Relaxed structures from a DFT study of Te on Ge's site at the intrinsic stacking fault on (111) in Ge (Fd-3m)

They can include metastable forms, forms that only their symmetry keeps from distorting, and reference structures, such as a clean host or a free molecule. Many lattices were held, and may come from another functional. Learned potentials proposed many of the starting structures, and made any amorphous part.

A periodic cell with the fault and a point defect at one site (191 Ge and 1 Te atoms), relaxed in r2SCAN:
192
Lattice="12.0491 -6.9566 0 0 13.9131 0 0 0 26.2725" pbc="T T T"
Ge 10.027 -3.472 2.42
Ge 4.016 -0.003 2.427
Ge 8.028 0 2.438
Ge 12.044 -0.002 2.437
Ge 2.006 3.48 2.427
Ge 6.05 3.493 2.398
Ge 10.04 3.476 2.437
Ge 4.014 6.953 2.438
Ge 8.03 6.957 2.437
Ge 12.038 6.95 2.435
Ge 2.007 10.419 2.42
Ge 6.021 10.431 2.438
Ge 12.034 -4.634 3.23
Ge 4.047 2.336 3.186
Ge 2.004 12.738 3.23
Ge 6.021 -1.162 3.255
Ge 10.036 -1.16 3.257
Ge 8.033 2.319 3.256
Ge 12.047 2.317 3.257
Ge 2.004 5.796 3.255
Ge 6.025 5.797 3.256
Ge 10.033 5.793 3.261
Ge 4.013 9.271 3.257
Ge 8.03 9.275 3.257
Ge 4.053 2.34 5.632
Ge 11.958 -4.625 5.69
Ge 6.028 -1.163 5.716
Ge 10.029 -1.165 5.718
Ge 8.027 2.315 5.718
Ge 12.037 2.313 5.718
Ge 2.007 5.802 5.715
Ge 6.019 5.794 5.719
Ge 10.03 5.791 5.72
Ge 4.006 9.268 5.718
Ge 8.021 9.268 5.718
Ge 1.974 12.668 5.69
Ge 1.98 1.143 6.215
Ge 8.029 -2.33 6.544
Ge 12.046 -2.313 6.532
Ge 6.019 1.151 6.539
Ge 10.035 1.152 6.54
Ge 4.006 4.637 6.539
Ge 8.023 4.632 6.547
Ge 1.996 8.118 6.544
Ge 6.015 8.115 6.54
Ge 4.02 11.589 6.532
Ge 12.012 4.613 6.575
Ge 10.001 8.096 6.575
Te 2.756 1.591 8.692
Ge 8.036 -2.323 9.001
Ge 11.959 -2.298 8.99
Ge 6.128 1.145 9.006
Ge 10.07 1.174 8.997
Ge 8.025 4.633 9.008
Ge 4.056 4.735 9.006
Ge 12.008 4.708 9.033
Ge 10.081 8.045 9.033
Ge 2.006 8.122 9.001
Ge 6.052 8.134 8.997
Ge 3.989 11.506 8.99
Ge 0.186 0.108 9.743
Ge 6.038 -3.48 9.826
Ge 10.006 -3.536 9.824
Ge 8.114 -0.016 9.829
Ge 6.015 3.473 9.83
Ge 10.039 3.48 9.822
Ge 0.005 6.969 9.826
Ge 4.042 7.035 9.828
Ge 8.034 6.954 9.821
Ge 1.94 10.434 9.824
Ge 4.262 -0.168 9.935
Ge 1.986 3.775 9.934
Ge 11.997 6.927 12.222
Ge 10.033 -3.494 12.302
Ge 8.041 -0.01 12.303
Ge 12.043 0.002 12.305
Ge 6.024 3.478 12.306
Ge 10.039 3.477 12.298
Ge 4.012 6.969 12.303
Ge 8.031 6.956 12.298
Ge 1.991 10.436 12.302
Ge 6.023 10.429 12.305
Ge 4.01 -0.01 12.378
Ge 1.996 3.478 12.378
Ge 8.031 -2.327 13.131
Ge 12.022 -2.313 13.145
Ge 1.943 1.122 13.105
Ge 6.036 1.161 13.139
Ge 10.035 1.163 13.132
Ge 4.023 4.647 13.139
Ge 8.033 4.638 13.127
Ge 12.037 4.645 13.134
Ge 2 8.118 13.131
Ge 6.024 8.109 13.132
Ge 10.041 8.102 13.134
Ge 4.008 11.568 13.145
Ge 8.028 -2.322 15.607
Ge 12.035 -2.317 15.619
Ge 2.004 1.157 15.588
Ge 6.028 1.158 15.613
Ge 10.039 1.161 15.606
Ge 4.017 4.641 15.612
Ge 8.03 4.636 15.603
Ge 12.045 4.631 15.605
Ge 2.003 8.114 15.607
Ge 6.025 8.114 15.606
Ge 10.033 8.115 15.605
Ge 4.011 11.581 15.619
Ge 10.033 -3.483 16.435
Ge 4.013 -0.003 16.418
Ge 8.036 -0.003 16.428
Ge 12.045 0.002 16.431
Ge 2.004 3.477 16.418
Ge 6.025 3.479 16.43
Ge 10.038 3.479 16.429
Ge 4.015 6.96 16.428
Ge 8.031 6.954 16.429
Ge 12.046 6.955 16.418
Ge 2 10.43 16.435
Ge 6.024 10.43 16.432
Ge 10.036 -3.481 18.888
Ge 4.01 -0.002 18.875
Ge 8.03 -0.003 18.882
Ge 12.044 -0.001 18.885
Ge 2.003 3.474 18.875
Ge 6.021 3.476 18.885
Ge 10.035 3.476 18.883
Ge 4.012 6.955 18.882
Ge 8.028 6.953 18.883
Ge 12.046 6.955 18.873
Ge 2.003 10.432 18.888
Ge 6.021 10.431 18.885
Ge 12.046 -4.642 19.697
Ge 6.02 -1.161 19.693
Ge 10.037 -1.161 19.701
Ge 4.012 2.316 19.696
Ge 8.029 2.316 19.7
Ge 12.044 2.318 19.702
Ge 2.005 5.793 19.693
Ge 6.02 5.796 19.7
Ge 10.04 5.797 19.693
Ge 4.013 9.273 19.701
Ge 8.029 9.271 19.702
Ge 2.004 12.753 19.697
Ge 10.041 5.797 22.148
Ge 12.045 -4.64 22.155
Ge 6.018 -1.161 22.151
Ge 10.034 -1.161 22.157
Ge 4.011 2.316 22.155
Ge 8.028 2.316 22.157
Ge 12.043 2.316 22.159
Ge 2.003 5.792 22.151
Ge 6.019 5.795 22.157
Ge 4.012 9.27 22.157
Ge 8.027 9.272 22.159
Ge 2.004 12.751 22.155
Ge 8.025 -2.32 22.97
Ge 12.044 -2.32 22.969
Ge 2.004 1.157 22.974
Ge 6.02 1.156 22.972
Ge 10.036 1.157 22.977
Ge 4.011 4.635 22.972
Ge 8.035 4.639 22.963
Ge 12.045 4.636 22.972
Ge 2.004 8.11 22.97
Ge 6.02 8.113 22.977
Ge 10.038 8.113 22.972
Ge 4.012 11.59 22.969
Ge 8.022 -2.319 25.427
Ge 12.041 -2.32 25.426
Ge 2.003 1.156 25.432
Ge 6.02 1.156 25.429
Ge 10.036 1.157 25.434
Ge 4.011 4.636 25.429
Ge 8.039 4.641 25.417
Ge 12.044 4.634 25.43
Ge 2.003 8.107 25.427
Ge 6.02 8.113 25.434
Ge 10.035 8.113 25.43
Ge 4.011 11.588 25.426
Ge 10.031 -3.478 26.238
Ge 4.012 -0.008 26.244
Ge 1.999 3.478 26.244
Ge 6.034 3.484 26.223
Ge 12.044 6.954 26.249
Ge 2.004 10.426 26.238
Ge 8.028 -0.002 26.251
Ge 12.044 -0.004 26.251
Ge 10.038 3.476 26.25
Ge 4.012 6.953 26.251
Ge 8.029 6.955 26.25
Ge 6.019 10.432 26.251

A periodic cell with the fault and a point defect at one site (191 Ge and 1 Te atoms), relaxed in r2SCAN:
192
Lattice="12.0491 -6.9566 0 0 13.9131 0 0 0 26.2725" pbc="T T T"
Ge 10.032 -3.481 2.428
Ge 4.021 -0.002 2.431
Ge 8.034 0 2.435
Ge 12.047 -0.003 2.431
Ge 2.009 3.483 2.431
Ge 6.034 3.484 2.425
Ge 10.041 3.48 2.434
Ge 4.017 6.958 2.435
Ge 8.034 6.956 2.434
Ge 12.045 6.954 2.433
Ge 2.001 10.429 2.428
Ge 6.021 10.435 2.431
Ge 2.01 -1.16 3.239
Ge 10.041 -1.166 3.249
Ge 0 2.321 3.239
Ge 4.024 2.324 3.232
Ge 4.011 9.279 3.249
Ge 6.028 -1.161 3.254
Ge 8.036 2.319 3.253
Ge 12.044 2.313 3.253
Ge 2.008 5.801 3.254
Ge 6.026 5.8 3.253
Ge 10.039 5.796 3.26
Ge 8.025 9.274 3.253
Ge 12.022 -4.623 5.698
Ge 6.03 -1.167 5.713
Ge 10.035 -1.164 5.706
Ge 4.067 2.349 5.69
Ge 8.046 2.323 5.711
Ge 12.043 2.313 5.71
Ge 2.004 5.806 5.713
Ge 6.034 5.807 5.711
Ge 10.035 5.794 5.718
Ge 4.009 9.273 5.706
Ge 8.025 9.273 5.71
Ge 2.007 12.723 5.698
Ge 2.035 1.175 6.373
Ge 4.023 -2.323 6.533
Ge 8.035 -2.327 6.541
Ge 10.04 1.145 6.536
Ge 6.045 1.153 6.524
Ge -0.001 4.646 6.533
Ge 8.029 4.636 6.549
Ge 12.043 4.63 6.533
Ge 4.021 4.659 6.524
Ge 2.002 8.123 6.541
Ge 6.011 8.123 6.536
Ge 10.031 8.115 6.533
Ge 9.997 -5.764 8.979
Ge 8.011 -2.343 8.999
Ge 12.02 -2.308 8.992
Ge 9.997 1.102 8.991
Ge 6.062 1.189 8.978
Ge 4.061 4.656 8.978
Ge 8.056 4.652 9.008
Ge 1.976 8.109 8.999
Ge 5.952 8.107 8.992
Ge 0.006 11.54 8.979
Ge 4.011 11.564 8.991
Te 1.838 1.062 9.051
Ge 10.027 -3.473 9.836
Ge 8.01 -0.043 9.826
Ge 12.024 0.001 9.827
Ge 10.047 3.415 9.792
Ge 6.048 3.492 9.826
Ge 3.968 6.959 9.826
Ge 7.981 6.994 9.792
Ge 2.005 10.421 9.836
Ge 6.012 10.413 9.827
Ge 4.149 -0.052 9.857
Ge 2.029 3.62 9.857
Ge 11.015 6.36 10.271
Ge 6.031 -3.479 12.301
Ge 10.045 -3.485 12.313
Ge 4.046 0.003 12.326
Ge 8.051 0 12.299
Ge 2.026 3.502 12.326
Ge 6.04 3.487 12.301
Ge 10.067 3.504 12.268
Ge 0.002 6.963 12.301
Ge 4.025 6.972 12.299
Ge 8.068 6.966 12.268
Ge 2.004 10.442 12.313
Ge 0.01 0.006 12.351
Ge 8.037 -2.316 13.123
Ge 12.045 -2.31 13.125
Ge 2.035 1.175 13.117
Ge 6.052 1.168 13.125
Ge 10.049 1.183 13.113
Ge 4.038 4.657 13.125
Ge 8.055 4.651 13.101
Ge 2.013 8.118 13.123
Ge 6.049 8.111 13.113
Ge 4.022 11.586 13.126
Ge 10.051 -5.795 13.17
Ge 0.006 11.602 13.17
Ge 10.028 -5.787 15.631
Ge 4.02 -2.317 15.604
Ge 8.035 -2.317 15.601
Ge 2.022 1.167 15.6
Ge 6.032 1.164 15.602
Ge 10.043 1.158 15.591
Ge 0.003 4.64 15.604
Ge 4.024 4.642 15.602
Ge 8.044 4.644 15.584
Ge 2.011 8.117 15.6
Ge 6.025 8.119 15.591
Ge 0.002 11.578 15.631
Ge 6.029 -3.479 16.421
Ge 10.043 -3.469 16.435
Ge 0.004 0.002 16.415
Ge 4.024 0.002 16.424
Ge 8.039 0.001 16.421
Ge 2.014 3.484 16.424
Ge 6.037 3.486 16.416
Ge 10.037 3.472 16.429
Ge 0.002 6.96 16.421
Ge 4.021 6.961 16.421
Ge 8.026 6.956 16.429
Ge 2.017 10.432 16.435
Ge 6.028 -3.477 18.878
Ge 10.045 -3.471 18.887
Ge 0.008 0.005 18.872
Ge 4.022 0.001 18.879
Ge 8.037 0.002 18.878
Ge 2.012 3.483 18.879
Ge 6.03 3.481 18.874
Ge 10.039 3.478 18.882
Ge 0.003 6.959 18.878
Ge 4.02 6.959 18.878
Ge 8.032 6.955 18.882
Ge 2.017 10.434 18.887
Ge 8.037 -4.637 19.695
Ge 2.013 -1.157 19.695
Ge 6.03 -1.158 19.696
Ge 10.045 -1.153 19.701
Ge 0.005 2.321 19.695
Ge 4.022 2.322 19.692
Ge 8.034 2.32 19.699
Ge 2.012 5.801 19.696
Ge 6.026 5.798 19.699
Ge 10.047 5.801 19.69
Ge 0.003 9.278 19.695
Ge 4.024 9.275 19.701
Ge 10.045 5.8 22.148
Ge 8.036 -4.636 22.154
Ge 2.012 -1.157 22.153
Ge 6.028 -1.158 22.154
Ge 10.044 -1.155 22.158
Ge 0.004 2.321 22.153
Ge 4.02 2.321 22.151
Ge 8.034 2.32 22.156
Ge 2.011 5.8 22.154
Ge 6.026 5.798 22.156
Ge 0.003 9.277 22.154
Ge 4.021 9.276 22.158
Ge 10.045 -5.796 22.969
Ge 4.02 -2.317 22.971
Ge 8.036 -2.317 22.972
Ge 2.013 1.162 22.972
Ge 6.027 1.161 22.972
Ge 10.044 1.163 22.975
Ge 0.004 4.639 22.971
Ge 4.019 4.639 22.972
Ge 8.038 4.641 22.968
Ge 2.011 8.118 22.972
Ge 6.029 8.117 22.975
Ge 0.003 11.597 22.969
Ge 10.042 -5.798 25.427
Ge 4.016 -2.318 25.428
Ge 8.033 -2.318 25.43
Ge 2.011 1.161 25.43
Ge 6.027 1.161 25.429
Ge 10.042 1.161 25.432
Ge 0.001 4.637 25.428
Ge 4.019 4.64 25.429
Ge 8.037 4.64 25.425
Ge 2.009 8.116 25.429
Ge 6.027 8.116 25.432
Ge 0 11.595 25.427
Ge 6.024 -3.476 26.246
Ge 10.041 -3.479 26.244
Ge 0.002 0.001 26.246
Ge 4.02 0.001 26.246
Ge 8.035 0.001 26.249
Ge 2.011 3.481 26.246
Ge 6.03 3.481 26.241
Ge 10.043 3.481 26.249
Ge 0.001 6.956 26.246
Ge 4.018 6.958 26.249
Ge 8.036 6.957 26.249
Ge 2.007 10.436 26.244

A periodic cell with the fault and a point defect at one site (191 Ge and 1 Te atoms), relaxed in r2SCAN:
192
Lattice="12.0491 -6.9566 0 0 13.9131 0 0 0 26.2725" pbc="T T T"
Ge 6.023 -3.478 2.434
Ge 10.029 -3.469 2.421
Ge 4.018 0 2.437
Ge 8.032 0.002 2.434
Ge 12.047 0.001 2.434
Ge 2.007 3.483 2.437
Ge 6.035 3.486 2.42
Ge 10.04 3.479 2.435
Ge 4.016 6.958 2.435
Ge 8.031 6.959 2.435
Ge 12.046 6.957 2.435
Ge 2.008 10.423 2.421
Ge 12.038 -4.63 3.232
Ge 4.027 2.327 3.232
Ge 2.008 12.743 3.232
Ge 8.03 -4.635 3.251
Ge 6.026 -1.16 3.253
Ge 10.039 -1.156 3.251
Ge 8.034 2.321 3.251
Ge 2.007 5.802 3.254
Ge 6.025 5.8 3.251
Ge 10.038 5.797 3.253
Ge -0.001 9.275 3.252
Ge 4.017 9.275 3.251
Ge 8.026 -4.634 5.709
Ge 12.01 -4.613 5.686
Ge 6.033 -1.163 5.711
Ge 10.035 -1.153 5.709
Ge 4.056 2.344 5.685
Ge 8.039 2.323 5.709
Ge 12.047 2.314 5.71
Ge 2.008 5.809 5.712
Ge 6.03 5.803 5.709
Ge 10.031 5.794 5.711
Ge 4.017 9.269 5.709
Ge 2.009 12.71 5.686
Ge 2.01 1.162 6.298
Ge 4.029 -2.325 6.529
Ge 8.038 -2.321 6.542
Ge 6.036 1.153 6.529
Ge 10.041 1.162 6.538
Ge 8.027 4.637 6.542
Ge 12.037 4.633 6.529
Ge -0.001 4.654 6.529
Ge 4.016 4.654 6.529
Ge 2.007 8.124 6.542
Ge 6.025 8.118 6.537
Ge 10.029 8.111 6.529
Ge 8.021 -2.314 9.002
Ge 11.994 -2.27 8.985
Te 2.007 1.162 9.032
Ge 6.08 1.176 8.986
Ge 10.039 1.162 8.998
Ge 8.035 4.641 9.002
Ge 12.029 4.577 8.985
Ge 4.056 4.681 8.986
Ge 2.005 8.107 9.002
Ge 6.024 8.116 8.998
Ge 9.977 8.131 8.985
Ge 4.029 11.526 8.985
Ge 10.026 -3.476 9.835
Ge 8.049 -0.003 9.829
Ge 12.038 0.025 9.832
Ge 6.027 3.482 9.836
Ge 10.023 3.462 9.83
Ge 4.02 6.975 9.829
Ge 8.008 6.952 9.83
Ge 2.001 10.423 9.835
Ge 6.039 10.416 9.831
Ge 4.282 -0.163 9.925
Ge 1.997 3.795 9.925
Ge 11.785 6.806 9.925
Ge 10.035 -3.477 12.31
Ge 4.055 -0.026 12.344
Ge 8.03 0.002 12.301
Ge 12.044 0.004 12.3
Ge 2.003 3.53 12.344
Ge 6.024 3.48 12.31
Ge 10.039 3.476 12.3
Ge 12.004 6.933 12.346
Ge 4.015 6.957 12.301
Ge 8.027 6.96 12.3
Ge 2.004 10.432 12.31
Ge 6.023 10.432 12.299
Ge 8.024 -2.315 13.125
Ge 12.029 -2.303 13.143
Ge 2.005 1.161 13.076
Ge 6.04 1.168 13.145
Ge 10.037 1.16 13.124
Ge 8.035 4.642 13.124
Ge 12.043 4.618 13.145
Ge 4.029 4.651 13.145
Ge 2.005 8.11 13.125
Ge 6.021 8.117 13.124
Ge 10.018 8.124 13.145
Ge 4.017 11.572 13.143
Ge 10.034 -5.793 15.616
Ge 8.029 -2.316 15.603
Ge 12.043 -2.314 15.615
Ge 2.006 1.161 15.574
Ge 6.027 1.164 15.616
Ge 10.038 1.161 15.6
Ge 4.019 4.642 15.617
Ge 8.033 4.64 15.602
Ge 12.047 4.633 15.617
Ge 2.006 8.116 15.603
Ge 6.022 8.117 15.6
Ge 4.015 11.59 15.615
Ge 6.027 -3.48 16.429
Ge 10.036 -3.474 16.432
Ge 0.003 0.004 16.418
Ge 4.011 0.004 16.417
Ge 8.036 0.001 16.429
Ge 12.046 0.006 16.429
Ge 2.007 3.475 16.418
Ge 6.028 3.483 16.432
Ge 10.036 3.477 16.429
Ge 4.016 6.962 16.429
Ge 8.027 6.957 16.429
Ge 2.007 10.432 16.432
Ge 6.023 -3.479 18.883
Ge 10.037 -3.476 18.887
Ge -0.001 0.002 18.875
Ge 4.011 0.002 18.875
Ge 8.032 0.001 18.884
Ge 12.046 0.003 18.883
Ge 2.005 3.477 18.875
Ge 6.024 3.481 18.887
Ge 10.037 3.478 18.884
Ge 4.014 6.959 18.884
Ge 8.029 6.957 18.884
Ge 2.006 10.434 18.887
Ge 8.03 -4.637 19.701
Ge 12.048 -4.637 19.696
Ge 2.006 -1.157 19.696
Ge 6.021 -1.157 19.693
Ge 10.039 -1.157 19.702
Ge 4.013 2.32 19.695
Ge 8.031 2.32 19.702
Ge 12.046 2.32 19.701
Ge 2.006 5.797 19.693
Ge 6.022 5.8 19.702
Ge 10.04 5.799 19.694
Ge 4.015 9.277 19.702
Ge 8.031 -4.636 22.158
Ge 12.048 -4.636 22.155
Ge 2.006 -1.157 22.155
Ge 6.021 -1.156 22.15
Ge 10.039 -1.157 22.159
Ge 4.014 2.321 22.154
Ge 8.032 2.32 22.158
Ge 12.047 2.321 22.158
Ge 2.007 5.797 22.151
Ge 6.023 5.8 22.158
Ge 10.041 5.8 22.151
Ge 4.015 9.277 22.159
Ge 10.04 -5.795 22.972
Ge 4.015 -2.315 22.972
Ge 8.029 -2.315 22.968
Ge 2.007 1.162 22.974
Ge 6.023 1.161 22.971
Ge 10.04 1.162 22.976
Ge 0 4.639 22.972
Ge 4.014 4.64 22.972
Ge 8.035 4.642 22.969
Ge 2.007 8.115 22.969
Ge 6.023 8.118 22.976
Ge -0.001 11.597 22.972
Ge 10.039 -5.795 25.43
Ge 4.014 -2.317 25.429
Ge 8.027 -2.314 25.424
Ge 12.047 -2.317 25.429
Ge 2.007 1.161 25.433
Ge 6.023 1.161 25.429
Ge 10.039 1.161 25.434
Ge 4.015 4.639 25.429
Ge 8.036 4.642 25.425
Ge 12.048 4.639 25.43
Ge 2.007 8.112 25.424
Ge 6.023 8.118 25.434
Ge 12.048 -6.955 26.248
Ge 6.023 -3.476 26.248
Ge 10.035 -3.473 26.238
Ge 4.016 0.002 26.249
Ge 8.031 0.002 26.249
Ge 2.007 3.481 26.25
Ge 6.029 3.483 26.237
Ge 10.04 3.481 26.249
Ge -0.001 6.958 26.248
Ge 4.015 6.958 26.249
Ge 8.032 6.959 26.249
Ge 2.007 10.43 26.238

A periodic cell with the fault and a point defect at one site (191 Ge and 1 Te atoms), relaxed in r2SCAN:
192
Lattice="12.0491 -6.9566 0 0 13.9131 0 0 0 26.2725" pbc="T T T"
Ge 0.002 0.002 0.204
Ge 6.028 -3.479 2.419
Ge 9.986 -3.432 2.377
Ge 4.083 0.024 2.377
Ge 8.033 0.001 2.426
Ge 10.027 3.409 2.378
Ge 2.062 3.525 2.377
Ge 6.019 3.476 2.419
Ge 0 6.961 2.419
Ge 4.017 6.958 2.426
Ge 7.966 6.98 2.377
Ge 2.02 10.365 2.377
Ge 8.029 -4.636 3.263
Ge 2.279 -1.315 3.336
Ge 6.046 -1.168 3.256
Ge 10.04 -1.136 3.257
Te 0 0.001 3.343
Ge 4.019 2.321 3.264
Ge 8.013 2.307 3.257
Ge 0 2.632 3.336
Ge 9.772 5.643 3.334
Ge 2.011 5.821 3.257
Ge 6.004 5.787 3.257
Ge -0.001 9.272 3.263
Ge 4.035 9.264 3.257
Ge 8.028 -4.635 5.723
Ge 6.031 -1.165 5.721
Ge 10.042 -1.151 5.721
Ge 4.018 2.321 5.723
Ge 8.023 2.317 5.722
Ge 2.006 5.806 5.721
Ge 6.018 5.791 5.722
Ge -0.001 9.272 5.723
Ge 4.024 9.274 5.721
Ge 12.048 -4.568 5.789
Ge 2.067 -1.193 5.789
Ge 9.982 5.764 5.787
Ge 10.037 -5.794 6.53
Ge 8.04 -2.315 6.538
Ge 2.01 1.162 6.531
Ge 6.023 1.152 6.538
Ge 10.034 1.165 6.538
Ge 4.009 4.641 6.538
Ge 2.014 8.122 6.538
Ge 6.025 8.109 6.538
Ge 0 11.591 6.53
Ge 4.064 -2.345 6.597
Ge 7.986 4.612 6.597
Ge 0 4.694 6.597
Ge 10.037 -5.796 8.991
Ge 4.038 -2.332 9.038
Ge 8.034 -2.318 8.997
Ge 12.048 -2.291 9.038
Ge 2.008 1.161 8.992
Ge 6.021 1.157 8.997
Ge 10.037 1.162 8.997
Ge 4.012 4.638 8.997
Ge 8.008 4.625 9.037
Ge 12.047 4.636 8.991
Ge 2.008 8.119 8.997
Ge 6.024 8.113 8.997
Ge 12.048 -6.956 9.812
Ge 6.043 -3.489 9.841
Ge 10.041 -3.476 9.821
Ge 4.016 -0.001 9.821
Ge 8.032 0.001 9.82
Ge 2.006 3.481 9.821
Ge 6.005 3.468 9.84
Ge 10.038 3.479 9.821
Ge -0.001 6.979 9.84
Ge 4.015 6.957 9.82
Ge 8.031 6.956 9.821
Ge 2.009 10.436 9.821
Ge 6.032 -3.481 12.309
Ge 10.04 -3.478 12.295
Ge 0 0.002 12.289
Ge 4.016 0.003 12.295
Ge 8.033 0.001 12.295
Ge 2.01 3.479 12.295
Ge 6.017 3.475 12.308
Ge 10.042 3.479 12.295
Ge 0 6.967 12.309
Ge 4.017 6.958 12.295
Ge 8.033 6.959 12.295
Ge 2.007 10.435 12.295
Ge 10.041 -5.797 13.12
Ge 4.016 -2.318 13.114
Ge 8.036 -2.316 13.126
Ge 2.006 1.16 13.119
Ge 6.024 1.156 13.125
Ge 10.036 1.163 13.125
Ge -0.001 4.639 13.114
Ge 4.012 4.641 13.125
Ge 8.031 4.638 13.114
Ge 2.011 8.119 13.126
Ge 6.024 8.112 13.126
Ge -0.001 11.597 13.119
Ge 10.042 -5.796 15.594
Ge 4.015 -2.316 15.588
Ge 8.035 -2.317 15.598
Ge 2.008 1.161 15.594
Ge 6.025 1.159 15.598
Ge 10.04 1.162 15.598
Ge 0 4.637 15.588
Ge 4.015 4.64 15.598
Ge 8.035 4.64 15.588
Ge 2.01 8.119 15.598
Ge 6.025 8.115 15.598
Ge 0 11.597 15.594
Ge 6.023 -3.475 16.409
Ge 10.044 -3.477 16.414
Ge 0.001 0.002 16.417
Ge 4.016 0.001 16.414
Ge 8.034 0.002 16.419
Ge 2.008 3.48 16.414
Ge 6.029 3.482 16.409
Ge 10.042 3.482 16.415
Ge 0.001 6.955 16.409
Ge 4.018 6.958 16.42
Ge 8.035 6.957 16.415
Ge 2.01 10.438 16.414
Ge 6.022 -3.475 18.863
Ge 10.041 -3.48 18.869
Ge 0 0.001 18.873
Ge 4.014 0.002 18.869
Ge 8.033 0.001 18.873
Ge 2.008 3.477 18.869
Ge 6.028 3.481 18.863
Ge 10.043 3.481 18.869
Ge 0 6.954 18.863
Ge 4.017 6.958 18.874
Ge 8.035 6.958 18.869
Ge 2.007 10.437 18.869
Ge 8.028 -4.633 19.679
Ge 2.009 -1.159 19.69
Ge 6.023 -1.158 19.684
Ge 10.043 -1.161 19.684
Ge 0.001 2.321 19.69
Ge 4.023 2.323 19.678
Ge 8.035 2.322 19.684
Ge 2.008 5.796 19.684
Ge 6.028 5.799 19.684
Ge 10.041 5.798 19.69
Ge 0.001 9.27 19.679
Ge 4.015 9.279 19.684
Ge 8.033 -4.636 22.135
Ge 2.002 -1.155 22.147
Ge 6.021 -1.157 22.142
Ge 10.041 -1.163 22.142
Ge 0 2.312 22.147
Ge 4.017 2.32 22.134
Ge 8.036 2.322 22.142
Ge 2.008 5.794 22.142
Ge 6.029 5.8 22.142
Ge 10.048 5.802 22.147
Ge 0 9.275 22.135
Ge 4.013 9.279 22.142
Ge 10.035 -5.792 22.965
Ge 4.013 -2.315 22.959
Ge 8.029 -2.318 22.953
Ge 2.016 1.165 22.964
Ge 6.027 1.165 22.952
Ge 10.045 1.156 22.952
Ge 0.001 4.634 22.959
Ge 4.022 4.638 22.952
Ge 8.038 4.641 22.96
Ge 2.006 8.113 22.953
Ge 6.023 8.122 22.952
Ge 0.001 11.587 22.965
Ge 10.111 -5.837 25.417
Ge 4.016 -2.318 25.42
Ge 8.032 -2.319 25.412
Ge 1.939 1.12 25.416
Ge 6.025 1.16 25.411
Ge 10.041 1.16 25.411
Ge 0 4.638 25.42
Ge 4.017 4.638 25.411
Ge 8.033 4.639 25.42
Ge 2.008 8.116 25.412
Ge 6.024 8.117 25.411
Ge 0 11.675 25.417
Ge 6.026 -3.478 26.231
Ge 10.038 -3.501 26.194
Ge 3.998 0.017 26.194
Ge 8.033 0.001 26.235
Ge 2.013 3.455 26.194
Ge 6.024 3.478 26.231
Ge 10.064 3.487 26.194
Ge 0.001 6.958 26.231
Ge 4.017 6.957 26.235
Ge 8.052 6.973 26.194
Ge 1.986 10.444 26.194
